Relaxed structures: Fm-3m Pt(100) on I4/mmm MoSi2(001)

13 cells of Pt(100) on 10 of MoSi2(001), with [05-1] along [130]; the film is strained by +0.8% and +0.8% in the plane and −1.2% along its normal. The learned potential PET-MAD placed the film on the substrate, for up to three pairs of terminations. DFT then relaxed up to 6 Å on each side of the interface, with the rest of the substrate held and the rest of the film rigid, and the same atoms of each slab alone.

The interface (Mo30Pt78Si60), relaxed in r2SCAN+rVV10:
168
Lattice="3.1979 9.5937 0 -9.5937 3.1979 0 0 0 35.84" pbc="T T F"
Si -1.597 1.596 7.051
Si -7.992 4.794 7.051
Si -4.794 4.794 7.051
Si -1.597 4.794 7.051
Si -7.992 7.992 7.051
Si -4.794 7.992 7.051
Si -1.597 7.992 7.051
Si 1.601 7.992 7.051
Si -4.794 11.19 7.051
Si -1.597 11.19 7.051
Mo -6.396 3.196 8.29
Mo -3.198 3.196 8.29
Mo 0 3.196 8.29
Mo -6.396 6.394 8.29
Mo -3.198 6.394 8.29
Mo 0 6.394 8.29
Mo -6.396 9.592 8.29
Mo -3.198 9.592 8.29
Mo 0 9.592 8.29
Mo 3.198 9.592 8.29
Si -1.599 1.598 9.546
Si -7.994 4.795 9.546
Si -4.796 4.795 9.546
Si -1.599 4.795 9.546
Si 1.599 4.796 9.546
Si -4.796 7.993 9.546
Si -1.599 7.993 9.546
Si 1.599 7.993 9.546
Si -4.796 11.191 9.546
Si -1.599 11.191 9.546
Si 0 0 10.85
Si -6.396 3.198 10.85
Si -3.198 3.198 10.85
Si 0 3.198 10.85
Si -6.396 6.396 10.85
Si -3.198 6.396 10.85
Si 0 6.396 10.85
Si -6.396 9.594 10.85
Si -3.198 9.594 10.85
Si 0 9.594 10.85
Mo -4.797 1.599 12.121
Mo -1.599 1.599 12.121
Mo -7.995 4.797 12.121
Mo -4.797 4.797 12.121
Mo -1.599 4.797 12.121
Mo 1.599 4.797 12.121
Mo -4.797 7.995 12.121
Mo -1.599 7.995 12.121
Mo 1.599 7.995 12.121
Mo -4.797 11.193 12.121
Si 0 0 13.398
Si -6.388 3.203 13.418
Si -3.203 3.208 13.433
Si -0.004 3.205 13.417
Si -6.386 6.401 13.434
Si -0.009 6.391 13.433
Si -6.391 9.587 13.417
Si -3.192 9.584 13.433
Si -0.007 9.59 13.417
Si -3.197 6.396 13.451
Si -4.796 1.6 14.733
Si -1.602 1.64 14.708
Si -7.953 4.801 14.71
Si -7.994 7.994 14.733
Si 1.56 7.991 14.707
Si -4.791 11.152 14.708
Si -4.755 4.811 14.803
Si -1.612 4.838 14.802
Si -4.782 7.953 14.802
Si -1.64 7.981 14.802
Mo 0 0 15.931
Mo -6.406 3.182 16
Mo -3.194 3.195 16.024
Mo 0.018 3.187 15.999
Mo -6.398 6.393 16.025
Mo 0.005 6.398 16.023
Mo -6.411 9.605 15.998
Mo -3.199 9.598 16.024
Mo 0.013 9.611 15.997
Mo -3.196 6.396 16.099
Si -1.54 1.475 17.212
Si -8.12 4.737 17.214
Si -7.991 7.998 17.218
Si 1.722 8.055 17.21
Si -1.597 11.19 17.218
Si -4.858 11.316 17.212
Si -1.485 4.577 17.387
Si -5.015 4.687 17.389
Si -1.371 8.103 17.387
Si -4.9 8.219 17.388
Pt -9.584 3.2 18.87
Pt -3.297 4.362 18.902
Pt -1.15 6.288 18.904
Pt -5.22 6.506 18.902
Pt -3.08 8.431 18.902
Pt -5.708 2.832 18.96
Pt 0.376 3.874 18.958
Pt -6.752 8.918 18.958
Pt -0.664 9.959 18.956
Pt -1.741 2.151 19.325
Pt -7.432 4.952 19.322
Pt 1.062 7.842 19.326
Pt -4.631 10.645 19.323
Pt -3.185 6.398 20.966
Pt -3.743 2.479 21.076
Pt -1.487 4.239 21.085
Pt -5.344 4.699 21.085
Pt 0.734 5.838 21.076
Pt -7.102 6.955 21.075
Pt -1.026 8.096 21.085
Pt -4.884 8.556 21.085
Pt -2.627 10.315 21.075
Pt 0.241 1.981 21.169
Pt -7.6 2.973 21.169
Pt 1.231 9.822 21.17
Pt -6.609 10.813 21.17
Pt -1.731 2.229 23.042
Pt -3.43 4.452 23.034
Pt -7.352 4.945 23.042
Pt -1.238 6.151 23.034
Pt -5.13 6.644 23.034
Pt 0.984 7.85 23.042
Pt -2.938 8.344 23.034
Pt -4.637 10.566 23.042
Pt -5.627 2.712 23.054
Pt -9.58 3.2 23.087
Pt 0.501 3.955 23.054
Pt -6.87 8.84 23.055
Pt -0.742 10.083 23.055
Pt 0.26 1.97 24.969
Pt -3.676 2.462 24.969
Pt -7.612 2.954 24.969
Pt -1.462 4.184 24.969
Pt -5.398 4.676 24.969
Pt 0.752 5.906 24.969
Pt -3.184 6.397 24.969
Pt -7.12 6.889 24.969
Pt -0.97 8.119 24.969
Pt -4.906 8.611 24.969
Pt 1.244 9.841 24.969
Pt -2.692 10.333 24.969
Pt -6.628 10.825 24.969
Pt -1.707 2.215 26.905
Pt -5.643 2.707 26.905
Pt -9.579 3.199 26.905
Pt 0.507 3.937 26.905
Pt -3.429 4.429 26.905
Pt -7.365 4.921 26.905
Pt -1.215 6.151 26.905
Pt -5.151 6.643 26.905
Pt 0.999 7.873 26.905
Pt -2.937 8.364 26.905
Pt -6.873 8.857 26.905
Pt -0.723 10.086 26.905
Pt -4.659 10.579 26.905
Pt 0.26 1.969 28.792
Pt -3.676 2.461 28.792
Pt -7.612 2.953 28.792
Pt -1.462 4.183 28.792
Pt -5.398 4.675 28.792
Pt 0.752 5.905 28.792
Pt -3.184 6.397 28.792
Pt -7.12 6.889 28.792
Pt -0.97 8.119 28.792
Pt -4.906 8.611 28.792
Pt 1.244 9.841 28.792
Pt -2.692 10.333 28.792
Pt -6.628 10.825 28.792

The strained slab of Fm-3m Pt(100) alone (Pt78), relaxed in r2SCAN+rVV10:
78
Lattice="3.1979 9.5937 0 -9.5937 3.1979 0 0 0 23.04" pbc="T T F"
Pt -1.7 2.213 6.754
Pt -5.636 2.706 6.754
Pt -9.571 3.197 6.754
Pt 0.514 3.935 6.754
Pt -3.422 4.428 6.754
Pt -7.358 4.919 6.754
Pt -1.208 6.149 6.754
Pt -5.144 6.641 6.754
Pt 1.007 7.872 6.754
Pt -2.93 8.363 6.754
Pt -6.865 8.855 6.754
Pt -0.716 10.085 6.754
Pt -4.652 10.578 6.754
Pt 0.268 1.968 8.638
Pt -3.668 2.459 8.638
Pt -7.604 2.951 8.638
Pt -1.454 4.181 8.638
Pt -5.39 4.673 8.638
Pt 0.76 5.903 8.638
Pt -3.176 6.395 8.638
Pt -7.112 6.887 8.638
Pt -0.962 8.117 8.638
Pt -4.898 8.609 8.638
Pt 1.252 9.839 8.638
Pt -2.684 10.331 8.638
Pt -6.62 10.823 8.638
Pt -1.7 2.213 10.559
Pt -5.636 2.705 10.559
Pt -9.572 3.197 10.559
Pt 0.514 3.935 10.559
Pt -3.422 4.427 10.559
Pt -7.358 4.919 10.559
Pt -1.208 6.149 10.559
Pt -5.144 6.641 10.559
Pt 1.006 7.871 10.559
Pt -2.93 8.363 10.559
Pt -6.866 8.855 10.559
Pt -0.716 10.085 10.559
Pt -4.652 10.577 10.559
Pt 0.268 1.967 12.486
Pt -3.668 2.459 12.486
Pt -7.604 2.951 12.486
Pt -1.454 4.181 12.486
Pt -5.39 4.673 12.486
Pt 0.76 5.903 12.486
Pt -3.176 6.395 12.486
Pt -7.112 6.887 12.486
Pt -0.962 8.117 12.486
Pt -4.898 8.609 12.486
Pt 1.252 9.839 12.486
Pt -2.684 10.331 12.486
Pt -6.62 10.823 12.486
Pt -1.699 2.212 14.422
Pt -5.635 2.704 14.422
Pt -9.571 3.196 14.422
Pt 0.515 3.934 14.422
Pt -3.421 4.426 14.422
Pt -7.357 4.918 14.422
Pt -1.207 6.148 14.422
Pt -5.143 6.64 14.422
Pt 1.007 7.87 14.422
Pt -2.929 8.362 14.422
Pt -6.865 8.854 14.422
Pt -0.715 10.084 14.422
Pt -4.651 10.576 14.422
Pt 0.268 1.967 16.309
Pt -3.668 2.459 16.309
Pt -7.604 2.951 16.309
Pt -1.454 4.181 16.309
Pt -5.39 4.673 16.309
Pt 0.76 5.903 16.309
Pt -3.176 6.395 16.309
Pt -7.112 6.887 16.309
Pt -0.962 8.117 16.309
Pt -4.898 8.609 16.309
Pt 1.252 9.839 16.309
Pt -2.684 10.331 16.309
Pt -6.62 10.823 16.309
